Relaxed point defects in ZnMg2O3 (Immm)

Each is one defect in a periodic cell, named by the atoms that it adds and removes. Nearby atoms may have rearranged, and its site needn't be the most stable one. Unless it was free, the lattice is the bulk crystal's, which may come from another functional.

Zn in place of one O atom (Mg32O47Zn17, charge -1, atomic moments summing to 0.7 μB), relaxed in r2SCAN:
96
Lattice="5.9835 0 -8.4463 5.9835 0 8.4463 5.9835 -8.9629 0" pbc="T T T"
Mg 10.352 -7.533 -6.359
O 8.78 -6.075 -6.34
Zn 10.222 -4.388 -6.304
O 8.942 -2.91 -6.334
Mg 7.47 -1.493 -6.338
O 5.985 -0.047 -6.339
Zn 11.963 -8.932 -4.243
O 10.478 -7.42 -4.207
O 13.462 -7.426 -4.201
Mg 8.987 -5.967 -4.233
O 7.477 -4.468 -4.22
Mg 5.985 -2.979 -4.223
Mg 8.974 -2.968 -4.177
O 4.491 -1.525 -4.234
O 7.477 -1.527 -4.235
Zn 2.989 -0.004 -4.216
Zn 8.975 -0.006 -4.215
Mg 11.975 -5.923 -3.978
O 10.439 -4.445 -4.04
Mg 7.499 -7.496 -2.154
O 5.985 -6.064 -2.215
Zn 7.494 -4.46 -2.159
O 11.967 -8.962 -2.124
Mg 10.46 -7.484 -2.087
Mg 13.475 -7.487 -2.086
O 8.974 -6.045 -2.115
O 5.985 -2.916 -2.145
O 8.966 -2.89 -2.104
O 11.965 -2.911 -2.078
Mg 4.504 -1.478 -2.116
Mg 7.464 -1.48 -2.117
Mg 10.481 -1.483 -2.11
O 3 -0.004 -2.126
O 8.968 -0.009 -2.126
O 11.967 -6.052 -2.023
Zn 10.446 -4.451 -2.05
Zn 13.486 -4.449 -2.046
Mg 5.977 -5.991 -0.267
O 4.473 -4.466 -0.165
O 7.486 -4.473 -0.152
O 7.502 -7.457 -0.058
O 16.43 -7.461 -0.064
Zn 5.988 -8.945 0.008
O 10.477 -7.452 -0.008
O 13.456 -7.453 -0.008
Mg 8.96 -5.97 0.008
Mg 11.967 -5.985 0.011
Mg 14.972 -5.97 0.005
O 10.469 -4.469 -0.002
O 13.463 -4.468 -0.001
Mg 3.001 -2.974 -0.035
Mg 5.983 -3.02 0.041
Mg 8.964 -2.977 -0.032
Mg 11.966 -2.978 -0.004
O 1.499 -1.531 0.006
O 4.481 -1.518 -0.012
O 7.486 -1.52 -0.014
O 10.469 -1.532 0.006
Zn 3.002 -0.009 -0.024
Zn 5.98 -0.015 -0.013
Zn 8.966 -0.01 -0.027
O 11.968 -8.924 2.109
Mg 7.599 -7.533 2.095
Mg 10.515 -7.503 2.108
Mg 13.421 -7.503 2.105
O 9.17 -6.076 2.106
O 11.967 -6.026 2.108
Zn 5.984 -5.721 2.085
Zn 10.516 -4.515 2.107
Zn 13.418 -4.514 2.115
O 11.967 -2.964 2.109
O 9.009 -2.91 2.113
O 5.984 -2.746 2.104
Mg 4.497 -1.457 2.111
Mg 7.471 -1.457 2.108
Mg 10.481 -1.492 2.108
O 3.01 -0.027 2.109
O 8.958 -0.026 2.108
Zn 7.728 -4.387 2.167
O 10.474 -7.454 4.22
O 13.464 -7.452 4.22
Mg 8.967 -5.968 4.215
Mg 11.968 -5.986 4.203
O 10.476 -4.466 4.225
Mg 5.984 -3.011 4.182
O 4.479 -1.52 4.233
O 7.49 -1.518 4.231
Zn 5.989 -0.018 4.228
Mg 8.98 -2.964 4.272
O 7.52 -4.439 4.417
Mg 10.452 -7.499 6.29
O 8.977 -6.049 6.331
Zn 10.451 -4.459 6.282
O 8.984 -2.882 6.341
Mg 7.47 -1.482 6.335
O 5.986 -0.006 6.333

Zn in place of one O atom (Mg32O47Zn17, charge -3, atomic moments summing to 0.6 μB), loosely relaxed in r2SCAN:
96
Lattice="5.9835 0 -8.4463 5.9835 0 8.4463 5.9835 -8.9629 0" pbc="T T T"
Mg 10.424 -7.514 -6.304
O 8.948 -6.027 -6.318
Zn 7.48 -4.479 -6.33
O 8.947 -2.936 -6.318
Mg 7.478 -1.497 -6.33
O 5.992 -0.03 -6.335
O 10.47 -7.484 -4.224
O 13.462 -7.439 -4.213
Mg 8.996 -5.987 -4.233
Mg 11.946 -5.988 -4.217
O 7.479 -4.483 -4.197
O 10.471 -4.483 -4.227
Mg 5.962 -2.98 -4.23
Mg 8.996 -2.979 -4.233
O 4.487 -1.484 -4.225
O 7.478 -1.528 -4.236
Zn 5.997 -0.006 -4.225
Zn 8.958 -0.006 -4.225
O 5.863 -6.184 -2.207
O 9.095 -6.183 -2.21
Zn 7.489 -4.483 -2.171
O 5.861 -2.781 -2.206
O 9.096 -2.785 -2.209
O 11.975 -8.936 -2.115
O 14.948 -8.938 -2.115
Mg 7.478 -7.453 -2.113
Mg 10.515 -7.514 -2.144
Mg 13.462 -7.468 -2.121
O 11.993 -6.027 -2.132
Zn 4.615 -4.486 -2.068
Zn 10.354 -4.485 -2.073
O 11.992 -2.939 -2.132
Mg 4.44 -1.451 -2.143
Mg 7.478 -1.514 -2.109
Mg 10.515 -1.452 -2.143
O 2.98 -0.029 -2.117
Zn 11.988 -8.932 -0.002
Zn 14.938 -8.934 -0.001
O 7.478 -7.574 -0.003
O 10.542 -7.471 -0.002
O 16.381 -7.473 -0.001
O 13.462 -7.389 -0.002
Mg 5.837 -6.102 -0.002
Mg 9.119 -6.098 -0.005
Mg 12.008 -5.956 -0.002
Mg 14.916 -5.957 -0.002
O 4.309 -4.483 -0.001
Zn 7.475 -4.482 0.014
O 10.647 -4.484 -0.003
O 13.462 -4.481 -0.003
Mg 2.951 -3.008 -0.002
Mg 12.007 -3.009 -0.002
Mg 5.836 -2.865 0
Mg 9.121 -2.87 -0.002
O 1.494 -1.577 -0.003
O 4.415 -1.493 -0.001
O 10.541 -1.496 -0.002
O 7.478 -1.395 -0.002
Zn 2.972 -0.035 -0.004
Zn 11.985 -0.039 -0.005
O 11.975 -8.936 2.112
O 14.948 -8.938 2.112
Mg 7.478 -7.454 2.107
Mg 10.515 -7.512 2.14
Mg 13.461 -7.468 2.117
O 11.993 -6.026 2.128
Zn 4.611 -4.485 2.064
Zn 10.35 -4.486 2.066
O 11.993 -2.938 2.128
Mg 4.439 -1.45 2.141
Mg 7.479 -1.515 2.105
Mg 10.516 -1.453 2.14
O 2.98 -0.028 2.112
O 5.863 -6.184 2.205
O 9.093 -6.181 2.205
Zn 7.48 -4.488 2.162
O 5.86 -2.781 2.204
O 9.096 -2.785 2.204
O 10.47 -7.484 4.221
O 13.462 -7.44 4.209
Mg 8.996 -5.987 4.23
Mg 11.946 -5.987 4.215
O 7.479 -4.483 4.189
O 10.471 -4.484 4.222
Mg 5.961 -2.979 4.227
Mg 8.997 -2.98 4.228
O 4.486 -1.483 4.222
O 7.478 -1.53 4.231
Zn 5.996 -0.005 4.22
Zn 8.958 -0.007 4.22
Mg 10.424 -7.515 6.302
O 8.948 -6.027 6.315
Zn 7.482 -4.479 6.324
O 8.947 -2.937 6.314
Mg 7.477 -1.497 6.324
O 5.992 -0.03 6.33

One O vacancy (Mg64O95Zn32, charge +2), relaxed in r2SCAN:
191
Lattice="-2.9917 0 12.6695 -10.4711 4.4814 -6.3347 -8.9752 -8.9629 4.2232" pbc="T T T"
Zn -14.953 -0.006 -4.215
O -13.47 1.526 -4.218
Mg -11.975 2.967 -4.221
Mg -8.962 2.966 -4.222
Mg -16.463 -1.487 -2.101
Mg -13.467 -1.486 -2.111
O -14.976 0 -2.092
O -11.972 0.006 -2.107
O -8.975 0.002 -2.115
Mg -13.462 1.486 -2.109
Mg -10.469 1.489 -2.11
Mg -7.473 1.48 -2.111
Mg -4.479 1.483 -2.109
O -11.968 2.964 -2.121
O -8.966 2.961 -2.121
O -17.998 -2.898 -2.048
O -16.416 -4.518 0.002
O -13.45 -4.485 0.002
O -19.445 -4.406 0
Mg -17.817 -3.128 0.001
Mg -14.931 -3.006 0.001
Mg -11.966 -2.992 -0.007
Mg -8.981 -2.989 -0.004
O -16.526 -1.535 0.002
O -13.475 -1.536 0.003
O -10.473 -1.535 0.002
O -7.484 -1.541 -0.002
O -4.499 -1.547 -0.004
Zn -14.913 0.012 0.001
Zn -11.953 0.005 0.002
Zn -8.975 0.001 -0.002
Zn -5.995 -0.005 -0.002
Zn -3.021 -0.025 -0.016
O -13.456 1.545 0.001
O -10.466 1.542 -0.003
O -7.474 1.536 -0.002
O -4.466 1.53 0.01
Mg -11.959 2.998 -0.001
Mg -8.973 2.994 -0.001
O -14.94 -6.024 2.118
O -11.942 -6.012 2.123
O -8.973 -6.012 2.062
Zn -19.443 -4.482 2.115
Zn -16.427 -4.508 2.129
Zn -13.457 -4.489 2.112
Zn -10.488 -4.463 2.076
Zn -7.468 -4.463 2.082
O -14.975 -2.951 2.104
O -11.966 -2.952 2.12
O -8.982 -2.967 2.124
O -5.998 -2.959 2.124
O -17.997 -2.9 2.051
Mg -16.464 -1.485 2.105
Mg -13.469 -1.482 2.11
Mg -10.474 -1.479 2.114
Mg -7.488 -1.483 2.113
Mg -4.504 -1.501 2.11
O -14.975 0.005 2.097
O -11.973 0.001 2.111
O -8.979 -0.003 2.112
O -5.991 -0.006 2.11
O -3.026 -0.036 2.11
Mg -13.458 1.494 2.112
Mg -10.471 1.488 2.112
Mg -7.484 1.484 2.109
Mg -4.512 1.476 2.11
O -11.964 2.957 2.112
O -8.973 2.952 2.11
Mg -8.977 -5.949 4.029
Zn -8.973 -8.961 4.222
Mg -14.952 -5.972 4.224
Mg -11.957 -5.967 4.229
O -19.442 -4.468 4.211
O -16.457 -4.473 4.213
O -13.452 -4.479 4.234
Mg -17.945 -3.003 4.246
Mg -14.965 -2.988 4.221
Mg -11.985 -2.976 4.214
Mg -8.98 -2.988 4.229
Mg -5.977 -2.982 4.217
O -16.476 -1.526 4.211
O -13.476 -1.527 4.216
O -10.478 -1.541 4.231
O -7.485 -1.546 4.23
O -4.494 -1.538 4.222
Zn -14.954 0.003 4.223
Zn -11.97 0.012 4.22
Zn -8.979 0.006 4.219
Zn -5.991 0.002 4.219
Zn -3.017 -0.024 4.237
O -13.466 1.543 4.225
O -10.471 1.538 4.224
O -7.473 1.532 4.217
Mg -11.965 2.998 4.225
O -10.422 -7.381 4.284
O -10.437 -4.505 4.281
O -7.52 -4.508 4.287
Mg -10.602 -7.608 6.334
O -14.947 -6.014 6.331
O -11.894 -6.015 6.332
Zn -19.443 -4.485 6.336
Zn -16.465 -4.479 6.342
Zn -13.509 -4.472 6.335
Zn -10.594 -4.363 6.332
Zn -7.359 -4.363 6.338
O -8.978 -3 6.335
O -17.956 -2.949 6.345
O -14.972 -2.94 6.331
O -11.992 -2.917 6.333
O -5.965 -2.917 6.337
Mg -16.462 -1.484 6.343
Mg -13.48 -1.467 6.335
Mg -10.48 -1.457 6.333
Mg -7.475 -1.458 6.332
Mg -4.477 -1.471 6.335
O -14.968 0.008 6.334
O -11.972 0.011 6.335
O -8.973 -0.009 6.332
O -5.977 0.007 6.326
O -2.979 0.013 6.318
Mg -13.464 1.492 6.335
Mg -10.465 1.487 6.333
Mg -7.471 1.488 6.328
O -11.962 2.964 6.346
O -13.441 -7.428 8.43
O -10.422 -7.38 8.382
Mg -17.943 -5.97 8.444
Mg -14.955 -5.968 8.445
Mg -11.959 -5.966 8.435
O -16.452 -4.481 8.449
O -13.45 -4.478 8.429
O -10.436 -4.507 8.383
O -7.518 -4.506 8.387
Mg -14.966 -2.99 8.449
Mg -8.979 -2.989 8.44
O -13.471 -1.524 8.447
O -10.472 -1.544 8.437
O -7.478 -1.541 8.438
O -4.483 -1.522 8.449
Zn -11.97 0.002 8.447
Zn -8.973 0.001 8.447
Zn -5.98 0.006 8.438
Zn -2.989 0 8.447
O -10.463 1.524 8.446
O -7.465 1.529 8.448
O -13.463 1.552 8.447
O -19.451 -4.473 8.462
Mg -17.95 -2.995 8.453
Mg -11.984 -2.975 8.453
Mg -5.97 -2.976 8.455
O -16.465 -1.534 8.455
Zn -14.962 -0.002 8.45
Mg -8.975 -5.949 8.641
Mg -13.459 -7.47 10.549
O -14.947 -6.014 10.549
O -11.945 -6.008 10.538
Zn -19.416 -4.508 10.541
Zn -13.474 -4.476 10.549
O -11.964 -2.95 10.544
O -8.976 -2.969 10.543
O -5.991 -2.95 10.55
Mg -10.473 -7.484 10.576
O -17.938 -6.024 10.557
O -8.974 -6.013 10.608
Zn -16.444 -4.486 10.556
Zn -10.493 -4.46 10.584
Zn -7.462 -4.466 10.592
O -17.969 -2.951 10.571
O -14.962 -2.943 10.556
Mg -13.469 -1.478 10.56
Mg -10.472 -1.483 10.554
Mg -7.484 -1.486 10.553
Mg -4.482 -1.482 10.562
O -8.97 -0.007 10.558
O -5.973 0.004 10.569
O -2.99 0.014 10.572
Mg -11.967 -5.966 12.65
O -13.457 -7.429 12.659
O -10.47 -7.433 12.67
Mg -17.929 -5.985 12.669
Mg -14.951 -5.967 12.661
Mg -8.976 -5.967 12.688
O -13.46 -4.477 12.655
O -10.474 -4.478 12.668
O -7.484 -4.48 12.683
Mg -8.98 -2.996 12.669
Mg -5.987 -2.997 12.676
O -4.494 -1.519 12.679
Mg -13.465 -7.483 14.758
Mg -10.464 -7.486 14.764
O -8.996 -6.011 14.8

One Zn vacancy (Mg64O96Zn31, charge -2), relaxed in r2SCAN:
191
Lattice="-2.9917 0 12.6695 -10.4711 4.4814 -6.3347 -8.9752 -8.9629 4.2232" pbc="T T T"
Mg -11.927 3.034 -4.282
Mg -9.016 3.032 -4.282
O -13.475 1.522 -4.21
O -17.868 -2.863 -2.111
Mg -16.442 -1.481 -2.109
Mg -13.46 -1.488 -2.112
O -14.956 0.004 -2.106
O -11.965 -0.005 -2.111
O -8.977 -0.004 -2.113
Mg -13.46 1.49 -2.117
Mg -10.471 1.497 -2.12
Mg -7.478 1.489 -2.116
Mg -4.475 1.487 -2.099
O -11.982 2.928 -2.095
O -8.96 2.927 -2.097
Mg -17.991 -3.034 -0.059
O -16.454 -4.482 0.004
O -13.466 -4.479 -0.001
Mg -14.973 -2.998 -0.014
Mg -11.969 -2.999 0.001
Mg -8.976 -2.998 0.004
O -16.444 -1.523 0.014
O -13.458 -1.535 0.002
O -10.471 -1.536 0
O -7.484 -1.534 0
O -4.508 -1.54 0.002
Zn -14.962 0 0.007
Zn -11.967 0.002 0.001
Zn -8.967 0.001 -0.003
Zn -5.94 0.001 0.001
Zn -2.823 0.004 0.001
O -13.468 1.528 0.004
O -10.468 1.526 0
O -7.478 1.529 0.005
O -4.506 1.542 0.002
Mg -11.967 2.99 0.001
Mg -8.975 2.991 -0.001
O -19.447 -4.482 0.121
O -14.959 -6.015 2.111
O -11.976 -6.001 2.1
O -8.974 -6.013 2.112
Zn -19.445 -4.482 2.107
Zn -16.48 -4.483 2.098
Zn -13.47 -4.484 2.105
Zn -10.469 -4.501 2.126
Zn -7.476 -4.5 2.126
Zn -4.488 -4.481 2.112
O -17.935 -2.93 2.126
O -14.955 -2.949 2.111
O -11.967 -2.943 2.111
O -8.975 -2.945 2.111
O -5.986 -2.943 2.114
Mg -16.456 -1.49 2.106
Mg -13.465 -1.485 2.114
Mg -10.472 -1.488 2.114
Mg -7.477 -1.487 2.11
Mg -4.474 -1.483 2.1
O -14.956 -0.002 2.118
O -11.968 -0.004 2.112
O -8.973 -0.003 2.108
O -5.983 0 2.118
O -2.993 0.001 2.119
Mg -13.464 1.499 2.122
Mg -10.474 1.49 2.119
Mg -7.477 1.486 2.112
Mg -4.473 1.485 2.101
O -11.951 2.929 2.097
O -8.973 2.946 2.11
O -10.553 -7.342 4.225
Mg -8.975 -6.054 4.224
Mg -14.962 -5.971 4.22
Mg -11.98 -5.96 4.223
O -19.445 -4.482 4.217
O -16.453 -4.483 4.224
O -13.467 -4.475 4.224
O -10.473 -4.462 4.224
O -7.477 -4.463 4.224
Mg -17.95 -2.994 4.221
Mg -14.959 -2.994 4.22
Mg -11.966 -2.99 4.223
Mg -8.975 -3.007 4.224
Mg -5.984 -2.99 4.223
O -16.45 -1.537 4.227
O -13.462 -1.536 4.222
O -10.469 -1.535 4.223
O -7.482 -1.53 4.224
O -4.49 -1.533 4.226
Zn -14.96 0.017 4.235
Zn -11.969 0.018 4.235
Zn -8.977 0.001 4.222
Zn -5.975 0.002 4.223
Zn -2.965 -0.002 4.215
O -13.463 1.532 4.224
O -10.461 1.521 4.21
O -7.478 1.535 4.222
Mg -12.008 3.033 4.282
Mg -10.431 -7.514 6.277
O -14.961 -6.016 6.337
O -11.977 -6.002 6.349
O -8.975 -6.013 6.335
Zn -19.473 -4.479 6.344
Zn -16.464 -4.482 6.336
Zn -13.462 -4.482 6.337
Zn -10.469 -4.498 6.324
Zn -7.478 -4.497 6.324
O -14.956 -2.951 6.335
O -17.948 -2.948 6.333
O -11.969 -2.946 6.336
O -8.977 -2.945 6.337
O -5.988 -2.944 6.333
Mg -16.454 -1.49 6.336
Mg -13.463 -1.474 6.335
Mg -10.472 -1.49 6.335
Mg -7.479 -1.487 6.339
Mg -4.489 -1.487 6.338
O -14.961 -0.018 6.335
O -11.965 -0.019 6.335
O -8.971 -0.006 6.335
O -5.985 0.002 6.334
O -2.993 0.001 6.342
Mg -10.459 1.479 6.336
Mg -7.476 1.49 6.339
Mg -13.464 1.573 6.335
O -11.885 2.861 6.335
O -13.466 -7.427 8.449
Mg -14.961 -5.967 8.447
Mg -11.964 -5.971 8.44
Mg -8.974 -5.98 8.437
O -19.445 -4.482 8.44
O -16.456 -4.481 8.441
O -10.47 -4.477 8.447
O -7.482 -4.479 8.442
Mg -14.962 -2.994 8.449
Mg -11.967 -2.993 8.445
Mg -8.973 -2.996 8.445
O -4.503 -1.551 8.433
O -16.452 -1.538 8.446
O -13.463 -1.536 8.448
O -10.472 -1.538 8.448
O -7.483 -1.532 8.448
Zn -14.962 0.019 8.433
Zn -11.969 0.02 8.433
O -13.465 1.532 8.447
O -7.479 1.534 8.449
O -10.487 -7.41 8.462
Mg -17.965 -5.966 8.458
O -13.465 -4.478 8.451
Mg -17.965 -2.998 8.459
Mg -5.983 -2.99 8.453
Zn -8.969 0.003 8.454
Zn -5.958 0.002 8.461
Zn -2.993 0.001 8.452
O -10.462 1.52 8.459
O -2.991 0.001 10.438
O -5.994 -2.958 10.545
Mg -13.463 -7.472 10.56
Mg -10.472 -7.471 10.558
O -17.933 -6.023 10.557
O -14.96 -6.01 10.554
O -11.97 -6.007 10.56
O -8.971 -6.009 10.556
Zn -19.616 -4.485 10.558
Zn -16.499 -4.482 10.558
Zn -13.471 -4.481 10.562
Zn -10.471 -4.483 10.558
Zn -7.477 -4.481 10.552
O -17.931 -2.941 10.557
O -14.955 -2.947 10.559
O -11.967 -2.945 10.559
O -8.98 -2.945 10.557
Mg -13.462 -1.483 10.555
Mg -10.469 -1.482 10.558
Mg -7.465 -1.483 10.573
Mg -4.448 -1.447 10.618
O -8.973 -0.002 10.559
O -5.985 0.002 10.555
O -13.478 -7.408 12.656
O -10.456 -7.409 12.654
Mg -17.964 -5.968 12.659
Mg -14.96 -5.97 12.675
Mg -11.968 -5.978 12.679
Mg -8.979 -5.971 12.676
O -13.462 -4.477 12.672
O -10.474 -4.476 12.67
O -7.482 -4.485 12.665
Mg -8.979 -2.993 12.671
Mg -5.997 -3 12.669
O -4.57 -1.618 12.671
Mg -13.423 -7.513 14.841
Mg -10.511 -7.515 14.841
O -8.964 -6.003 14.769

One Mg vacancy (Mg63O96Zn32, charge -2), relaxed in r2SCAN:
191
Lattice="-2.9917 0 12.6695 -10.4711 4.4814 -6.3347 -8.9752 -8.9629 4.2232" pbc="T T T"
O -13.457 1.53 -4.222
Mg -11.963 3.004 -4.236
Mg -8.975 3.003 -4.236
O -17.843 -3.07 -2.112
Mg -16.529 -1.493 -2.111
Mg -13.471 -1.488 -2.111
O -14.933 -0.001 -2.113
O -11.959 -0.004 -2.11
O -8.972 -0.004 -2.111
Mg -13.456 1.483 -2.111
Mg -10.467 1.485 -2.113
Mg -7.477 1.486 -2.112
Mg -4.476 1.482 -2.102
O -11.96 2.935 -2.109
O -8.977 2.935 -2.11
Mg -17.987 -2.963 -0.053
O -19.445 -4.486 0.006
O -16.443 -4.496 0.026
O -13.462 -4.487 0.002
Mg -14.967 -3 -0.006
Mg -11.962 -3.005 0.013
Mg -8.975 -3.016 0.014
O -16.455 -1.544 -0.001
O -13.464 -1.535 -0.001
O -10.468 -1.536 0.001
O -7.479 -1.536 0
O -4.484 -1.538 -0.004
Zn -14.989 0 -0.013
Zn -11.971 -0.008 0.002
Zn -8.973 -0.01 0.004
Zn -5.98 -0.001 0.001
Zn -2.996 -0.023 -0.001
O -13.456 1.531 0
O -10.47 1.528 0.001
O -7.484 1.531 0
O -4.512 1.534 0.002
Mg -11.966 2.991 0.002
Mg -8.976 2.991 -0.002
O -14.955 -6.023 2.115
O -11.967 -6.025 2.112
Zn -19.446 -4.471 2.102
Zn -16.457 -4.479 2.105
Zn -13.439 -4.481 2.123
Zn -4.516 -4.479 2.122
O -17.942 -2.964 2.134
O -14.961 -2.944 2.112
O -11.983 -2.937 2.102
O -8.975 -2.949 2.113
O -5.967 -2.937 2.101
Mg -16.469 -1.489 2.102
Mg -13.469 -1.489 2.104
Mg -10.474 -1.508 2.121
Mg -7.477 -1.509 2.12
Mg -4.484 -1.489 2.113
O -14.958 -0.006 2.109
O -11.968 -0.002 2.109
O -8.975 -0.006 2.107
O -5.985 -0.002 2.112
O -3.001 -0.014 2.137
Mg -13.465 1.485 2.111
Mg -10.471 1.48 2.114
Mg -7.478 1.479 2.111
Mg -4.476 1.482 2.104
O -11.968 2.936 2.111
O -8.97 2.936 2.106
Zn -10.405 -4.556 2.196
Zn -7.551 -4.561 2.2
Zn -8.976 -8.836 4.223
O -10.577 -7.55 4.223
Mg -14.95 -5.969 4.223
Mg -11.892 -5.973 4.223
O -19.444 -4.493 4.226
O -16.457 -4.489 4.228
O -13.488 -4.482 4.225
O -10.582 -4.387 4.223
O -7.37 -4.387 4.222
Mg -8.977 -3.088 4.222
Mg -17.949 -3.003 4.23
Mg -14.964 -3 4.221
Mg -11.988 -2.98 4.223
Mg -5.965 -2.982 4.225
O -16.452 -1.541 4.228
O -13.472 -1.53 4.224
O -10.474 -1.515 4.223
O -7.479 -1.516 4.223
O -4.481 -1.535 4.229
Zn -14.961 0 4.22
Zn -11.964 0.002 4.224
Zn -8.973 -0.023 4.225
Zn -5.985 -0.001 4.223
Zn -2.982 0 4.217
O -13.46 1.529 4.218
O -10.468 1.531 4.221
O -7.483 1.537 4.223
Mg -11.967 3.005 4.236
Zn -10.395 -4.562 6.247
Zn -7.552 -4.559 6.246
Mg -10.432 -7.445 6.282
O -14.959 -6.02 6.338
O -11.966 -6.025 6.336
Zn -19.455 -4.479 6.343
Zn -16.45 -4.486 6.336
Zn -13.434 -4.484 6.324
O -8.977 -2.95 6.331
O -17.946 -2.948 6.336
O -14.963 -2.949 6.337
O -11.984 -2.939 6.346
O -5.969 -2.939 6.345
Mg -16.459 -1.489 6.339
Mg -13.465 -1.489 6.339
Mg -10.474 -1.51 6.326
Mg -7.477 -1.508 6.326
Mg -4.486 -1.491 6.341
O -14.958 -0.009 6.336
O -11.969 -0.008 6.338
O -8.977 -0.005 6.339
O -5.987 -0.002 6.333
O -2.995 -0.01 6.335
Mg -13.461 1.498 6.335
Mg -10.474 1.477 6.335
Mg -7.482 1.481 6.337
O -11.965 2.917 6.335
O -8.975 -6.022 6.487
O -13.471 -7.427 8.447
Mg -17.952 -5.971 8.441
Mg -14.957 -5.969 8.443
Mg -11.955 -5.971 8.438
O -19.434 -4.495 8.42
O -16.452 -4.484 8.445
O -13.466 -4.485 8.448
Mg -14.958 -2.997 8.445
Mg -11.958 -3.007 8.433
Mg -8.975 -3.017 8.432
Mg -5.99 -3.006 8.432
O -16.454 -1.536 8.444
O -10.469 -1.538 8.446
O -7.485 -1.542 8.44
O -4.483 -1.543 8.449
Zn -14.964 0 8.447
Zn -11.965 -0.004 8.444
Zn -8.969 -0.009 8.444
O -10.47 1.527 8.449
O -7.485 1.536 8.445
O -10.481 -7.445 8.467
Mg -8.974 -5.973 8.479
O -10.48 -4.48 8.466
O -7.471 -4.48 8.463
Mg -17.96 -2.999 8.455
O -13.464 -1.536 8.451
Zn -5.975 -0.001 8.452
Zn -2.994 0.01 8.457
O -13.46 1.528 8.451
O -11.972 -6.025 10.549
Mg -7.477 -1.492 10.55
O -5.995 -0.014 10.531
Mg -13.467 -7.482 10.553
Mg -10.473 -7.489 10.559
O -17.951 -6.023 10.558
O -14.967 -6.019 10.554
O -8.972 -6.028 10.567
Zn -19.438 -4.505 10.559
Zn -16.454 -4.477 10.562
Zn -13.464 -4.481 10.559
Zn -10.471 -4.478 10.558
Zn -7.478 -4.483 10.556
O -5.979 -2.951 10.558
O -17.926 -2.948 10.557
O -14.957 -2.943 10.555
O -11.969 -2.941 10.557
O -8.97 -2.942 10.559
Mg -13.461 -1.491 10.56
Mg -10.469 -1.494 10.557
Mg -4.486 -1.479 10.569
O -8.978 -0.005 10.557
O -2.992 -0.003 10.552
O -13.475 -7.442 12.648
Mg -11.969 -5.97 12.637
O -10.463 -7.443 12.651
Mg -17.948 -5.97 12.679
Mg -14.948 -5.97 12.678
Mg -8.988 -5.97 12.679
O -13.473 -4.477 12.651
O -10.463 -4.478 12.65
O -7.476 -4.485 12.669
Mg -8.982 -3.006 12.682
Mg -5.979 -3 12.671
O -4.485 -1.563 12.669
O -11.968 -6.019 14.629
Mg -13.425 -7.442 14.834
Mg -10.51 -7.443 14.834
O -8.974 -6.024 14.78
